Relaxed crystal structures

Cu2SnTe2S (Imm2), relaxed in r2SCAN:
{"group": "Imm2", "cell": {"a": 4.261, "b": 12.573, "c": 5.738}, "sites": [["Cu", "4d", 0, 0.3462, 0], ["Sn", "2a", 0, 0, 0.0345], ["Te", "4d", 0, 0.1772, 0.7436], ["S", "2b", 0, 0.5, 0.7908]]}

PbCu2Te2S (Imm2), relaxed in r2SCAN:
{"group": "Imm2", "cell": {"a": 4.278, "b": 12.865, "c": 5.853}, "sites": [["Cu", "4d", 0, 0.3439, 0], ["Pb", "2a", 0, 0, 0.0408], ["Te", "4d", 0, 0.1846, 0.7367], ["S", "2b", 0, 0.5, 0.8262]]}

Cu2SiTe2S (Imm2), relaxed in r2SCAN:
{"group": "Imm2", "cell": {"a": 4.056, "b": 12.129, "c": 5.566}, "sites": [["Cu", "4d", 0, 0.3517, 0], ["Si", "2a", 0, 0, 0.0416], ["Te", "4d", 0, 0.1668, 0.7716], ["S", "2b", 0, 0.5, 0.7497]]}

Cu2SiTe3 (Imm2), relaxed in r2SCAN:
{"group": "Imm2", "cell": {"a": 4.232, "b": 12.499, "c": 5.905}, "sites": [["Cu", "4d", 0, 0.3337, 0], ["Si", "2a", 0, 0, -0.0267], ["Te", "4d", 0, 0.1688, 0.7404], ["Te", "2b", 0, 0.5, 0.7428]]}

Cu2SnTe2S (Imm2), relaxed in PBEsol:
{"group": "Imm2", "cell": {"a": 4.242, "b": 12.493, "c": 5.658}, "sites": [["Cu", "4d", 0, 0.3465, 0], ["Sn", "2a", 0, 0, 0.0362], ["Te", "4d", 0, 0.1788, 0.7408], ["S", "2b", 0, 0.5, 0.7955]]}
